Relaxed crystal structures

Ba3NbSb3O (Pnma), relaxed in r2SCAN+rVV10:
{"group": "Pnma", "cell": {"a": 7.05, "b": 11.701, "c": 14.024}, "sites": [["Ba", "4c", 0.1821, 0.25, 0.1056], ["Ba", "8d", 0.22, 0.5477, 0.3633], ["Nb", "4c", 0.144, 0.25, 0.5384], ["Sb", "4c", 0.1803, 0.25, 0.3502], ["Sb", "8d", 0.2156, 0.5553, 0.1083], ["O", "4c", 0.3834, 0.25, 0.9396]]}

Ba3NbAs3Se (Pnma), relaxed in r2SCAN+rVV10:
{"group": "Pnma", "cell": {"a": 9.486, "b": 11.087, "c": 9.659}, "sites": [["Ba", "4c", 0.3721, 0.25, 0.5862], ["Ba", "8d", 0.0515, 0.0481, 0.2908], ["Nb", "4c", 0.2839, 0.25, 0.0177], ["As", "4c", 0.3029, 0.25, 0.2667], ["As", "8d", 0.164, 0.0646, 0.9527], ["Se", "4c", 0.5251, 0.25, 0.9145]]}

K3NbSe4 (Pnma), relaxed in r2SCAN+rVV10:
{"group": "Pnma", "cell": {"a": 9.598, "b": 11.011, "c": 9.648}, "sites": [["K", "4c", 0.3697, 0.25, 0.5892], ["K", "8d", 0.0558, 0.0458, 0.2921], ["Nb", "4c", 0.2875, 0.25, 0.0156], ["Se", "4c", 0.3093, 0.25, 0.2628], ["Se", "8d", 0.1657, 0.0698, 0.9476], ["Se", "4c", 0.5174, 0.25, 0.9154]]}

NbS3 (Pnma), relaxed in r2SCAN+rVV10:
{"group": "Pnma", "cell": {"a": 19.228, "b": 4.998, "c": 6.736}, "sites": [["Nb", "4c", 0.0694, 0.25, 0.3503], ["Nb", "4c", 0.0735, 0.25, 0.9024], ["S", "4c", 0.9699, 0.25, 0.1147], ["S", "4c", 0.979, 0.25, 0.6338], ["S", "8d", 0.1617, 0.0485, 0.1313], ["S", "8d", 0.1485, 0.0487, 0.623]]}

Ba3NbSb2NTe (Pnma), relaxed in r2SCAN:
{"group": "Pnma", "cell": {"a": 7.092, "b": 11.803, "c": 14.29}, "sites": [["Ba", "4c", 0.2072, 0.25, 0.1094], ["Ba", "8d", 0.2224, 0.5503, 0.3662], ["Nb", "4c", 0.1494, 0.25, 0.5437], ["Te", "4c", 0.2054, 0.25, 0.3527], ["Sb", "8d", 0.2221, 0.5519, 0.1141], ["N", "4c", 0.3981, 0.25, 0.944]]}

Sr3NbAs3O (Pnma), relaxed in r2SCAN+rVV10:
{"group": "Pnma", "cell": {"a": 6.394, "b": 10.692, "c": 12.93}, "sites": [["Sr", "4c", 0.231, 0.25, 0.1282], ["Sr", "8d", 0.2471, 0.5437, 0.3718], ["Nb", "4c", 0.157, 0.25, 0.5491], ["As", "4c", 0.2354, 0.25, 0.3642], ["As", "8d", 0.2377, 0.5478, 0.1237], ["O", "4c", 0.363, 0.25, 0.9452]]}

Sr3NbSb3O (Pnma), relaxed in r2SCAN:
{"group": "Pnma", "cell": {"a": 6.776, "b": 11.309, "c": 13.7}, "sites": [["Sr", "4c", 0.223, 0.25, 0.1179], ["Sr", "8d", 0.2348, 0.5484, 0.3738], ["Nb", "4c", 0.1436, 0.25, 0.5449], ["Sb", "4c", 0.2252, 0.25, 0.3565], ["Sb", "8d", 0.2294, 0.5476, 0.1228], ["O", "4c", 0.3673, 0.25, 0.9453]]}

Sr2CaNbSb3O (Pnma), relaxed in r2SCAN:
{"group": "Pnma", "cell": {"a": 6.696, "b": 11.108, "c": 13.544}, "sites": [["Ca", "4c", 0.2584, 0.25, 0.1253], ["Sr", "8d", 0.2525, 0.5511, 0.3807], ["Nb", "4c", 0.1443, 0.25, 0.5434], ["Sb", "4c", 0.2606, 0.25, 0.3573], ["Sb", "8d", 0.247, 0.5432, 0.1283], ["O", "4c", 0.3629, 0.25, 0.9586]]}

Sr3NbSb3O (Pnma), relaxed in r2SCAN+rVV10:
{"group": "Pnma", "cell": {"a": 6.739, "b": 11.259, "c": 13.585}, "sites": [["Sr", "4c", 0.2133, 0.25, 0.1144], ["Sr", "8d", 0.2318, 0.5482, 0.372], ["Nb", "4c", 0.1436, 0.25, 0.5442], ["Sb", "4c", 0.2163, 0.25, 0.3538], ["Sb", "8d", 0.2257, 0.5471, 0.121], ["O", "4c", 0.366, 0.25, 0.9432]]}

Ba3NbSbAs2O (Pnma), relaxed in r2SCAN+rVV10:
{"group": "Pnma", "cell": {"a": 6.856, "b": 11.285, "c": 13.789}, "sites": [["Ba", "4c", 0.231, 0.25, 0.1195], ["Ba", "8d", 0.247, 0.5514, 0.3666], ["Nb", "4c", 0.1605, 0.25, 0.5533], ["Sb", "4c", 0.2306, 0.25, 0.3627], ["As", "8d", 0.2381, 0.5568, 0.12], ["O", "4c", 0.3873, 0.25, 0.9419]]}
